Relaxed structures: Li2MgCdBi2

In Li2MgCdBi2, a fraction x of the Bi atoms was replaced by Sb. Every composition used one cell of 12 atoms with 4 of these sites, and the atoms and the lattice relaxed.

Li2MgCdBi2 (P-4m2), relaxed in LDA (VASP):
{"group": "P-4m2", "cell": {"a": 4.752, "c": 6.708}, "sites": [["Bi", "2g", 0, 0.5, 0.7533], ["Cd", "1d", 0, 0, 0.5], ["Li", "1a", 0, 0, 0], ["Li", "1c", 0.5, 0.5, 0.5], ["Mg", "1b", 0.5, 0.5, 0]]}

Li2MgCdBi2 (P-4m2), relaxed in SG4 (VASP):
{"group": "P-4m2", "cell": {"a": 4.792, "c": 6.766}, "sites": [["Bi", "2g", 0, 0.5, 0.7539], ["Cd", "1d", 0, 0, 0.5], ["Li", "1a", 0, 0, 0], ["Li", "1c", 0.5, 0.5, 0.5], ["Mg", "1b", 0.5, 0.5, 0]]}

Li2MgCdBi2 (P-4m2), relaxed in r2SCAN0 (our DFT code):
{"group": "P-4m2", "cell": {"a": 4.796, "c": 6.773}, "sites": [["Bi", "2g", 0, 0.5, 0.7549], ["Cd", "1d", 0, 0, 0.5], ["Li", "1a", 0, 0, 0], ["Li", "1c", 0.5, 0.5, 0.5], ["Mg", "1b", 0.5, 0.5, 0]]}

Li4Mg2Cd2Bi3Sb (Fmm2), relaxed in PBEsol (our DFT code):
{"group": "Fmm2", "cell": {"a": 9.527, "b": 9.534, "c": 13.443}, "sites": [["Bi", "4a", 0, 0, 0.1268], ["Bi", "8b", 0.25, 0.25, 0.3733], ["Cd", "8c", 0, 0.2459, 0.5017], ["Li", "8c", 0, 0.2472, 0.7487], ["Li", "8d", 0.2471, 0, 0.5006], ["Mg", "8d", 0.2467, 0, 0.7489], ["Sb", "4a", 0, 0, 0.6268]]}

Li2MgCdBiSb (Pmm2), relaxed in r2SCAN (our DFT code):
{"group": "Pmm2", "cell": {"a": 4.763, "b": 4.765, "c": 6.733}, "sites": [["Bi", "1c", 0.5, 0, 0.7546], ["Cd", "1a", 0, 0, 0.494], ["Li", "1a", 0, 0, 0.0041], ["Li", "1d", 0.5, 0.5, 0.498], ["Mg", "1d", 0.5, 0.5, 0.0043], ["Sb", "1b", 0, 0.5, 0.245]]}

Li2MgCdBiSb (Pmm2), relaxed in PBEsol (our DFT code):
{"group": "Pmm2", "cell": {"a": 4.731, "b": 4.734, "c": 6.687}, "sites": [["Bi", "1c", 0.5, 0, 0.7531], ["Cd", "1a", 0, 0, 0.4935], ["Li", "1a", 0, 0, 0.0049], ["Li", "1d", 0.5, 0.5, 0.4973], ["Mg", "1d", 0.5, 0.5, 0.0045], ["Sb", "1b", 0, 0.5, 0.2466]]}

Li2MgCdBiSb (Pmm2), relaxed in LDA (VASP):
{"group": "Pmm2", "cell": {"a": 4.686, "b": 4.689, "c": 6.622}, "sites": [["Bi", "1c", 0.5, 0, 0.7529], ["Cd", "1a", 0, 0, 0.4932], ["Li", "1a", 0, 0, 0.0053], ["Li", "1d", 0.5, 0.5, 0.4972], ["Mg", "1d", 0.5, 0.5, 0.0047], ["Sb", "1b", 0, 0.5, 0.2468]]}

Li2MgCdBiSb (Pmm2), relaxed in SG4 (VASP):
{"group": "Pmm2", "cell": {"a": 4.729, "b": 4.731, "c": 6.683}, "sites": [["Bi", "1c", 0.5, 0, 0.7536], ["Cd", "1a", 0, 0, 0.4934], ["Li", "1a", 0, 0, 0.0045], ["Li", "1d", 0.5, 0.5, 0.4975], ["Mg", "1d", 0.5, 0.5, 0.0045], ["Sb", "1b", 0, 0.5, 0.2465]]}

Li2MgCdBiSb (Pmm2), relaxed in r2SCAN+D3(BJ) (VASP):
{"group": "Pmm2", "cell": {"a": 4.729, "b": 4.733, "c": 6.685}, "sites": [["Bi", "1c", 0.5, 0, 0.755], ["Cd", "1a", 0, 0, 0.4937], ["Li", "1a", 0, 0, 0.0043], ["Li", "1d", 0.5, 0.5, 0.4978], ["Mg", "1d", 0.5, 0.5, 0.0046], ["Sb", "1b", 0, 0.5, 0.2446]]}

Li2MgCdBiSb (Pmm2), relaxed in r2SCAN0 (our DFT code):
{"group": "Pmm2", "cell": {"a": 4.741, "b": 4.741, "c": 6.702}, "sites": [["Bi", "1c", 0.5, 0, 0.7544], ["Cd", "1a", 0, 0, 0.494], ["Li", "1a", 0, 0, 0.0032], ["Li", "1d", 0.5, 0.5, 0.4985], ["Mg", "1d", 0.5, 0.5, 0.0042], ["Sb", "1b", 0, 0.5, 0.2455]]}

Li4Mg2Cd2BiSb3 (Fmm2), relaxed in PBEsol (our DFT code):
{"group": "Fmm2", "cell": {"a": 9.41, "b": 9.411, "c": 13.276}, "sites": [["Bi", "4a", 0, 0, 0.8734], ["Cd", "8d", 0.2461, 0, 0.5016], ["Li", "8c", 0, 0.2473, 0.5006], ["Li", "8d", 0.2474, 0, 0.2489], ["Mg", "8c", 0, 0.2468, 0.2488], ["Sb", "4a", 0, 0, 0.3735], ["Sb", "8b", 0.25, 0.25, 0.1266]]}

Li2MgCdSb2 (P-4m2), relaxed in LDA (VASP):
{"group": "P-4m2", "cell": {"a": 4.631, "c": 6.533}, "sites": [["Cd", "1d", 0, 0, 0.5], ["Li", "1a", 0, 0, 0], ["Li", "1c", 0.5, 0.5, 0.5], ["Mg", "1b", 0.5, 0.5, 0], ["Sb", "2g", 0, 0.5, 0.7527]]}

Li2MgCdSb2 (P-4m2), relaxed in SG4 (VASP):
{"group": "P-4m2", "cell": {"a": 4.675, "c": 6.598}, "sites": [["Cd", "1d", 0, 0, 0.5], ["Li", "1a", 0, 0, 0], ["Li", "1c", 0.5, 0.5, 0.5], ["Mg", "1b", 0.5, 0.5, 0], ["Sb", "2g", 0, 0.5, 0.753]]}

Li2MgCdSb2 (P-4m2), relaxed in r2SCAN+D3(BJ) (VASP):
{"group": "P-4m2", "cell": {"a": 4.676, "c": 6.6}, "sites": [["Cd", "1d", 0, 0, 0.5], ["Li", "1a", 0, 0, 0], ["Li", "1c", 0.5, 0.5, 0.5], ["Mg", "1b", 0.5, 0.5, 0], ["Sb", "2g", 0, 0.5, 0.7548]]}

Li2MgCdSb2 (P-4m2), relaxed in r2SCAN0 (our DFT code):
{"group": "P-4m2", "cell": {"a": 4.691, "c": 6.625}, "sites": [["Cd", "1d", 0, 0, 0.5], ["Li", "1a", 0, 0, 0], ["Li", "1c", 0.5, 0.5, 0.5], ["Mg", "1b", 0.5, 0.5, 0], ["Sb", "2g", 0, 0.5, 0.754]]}
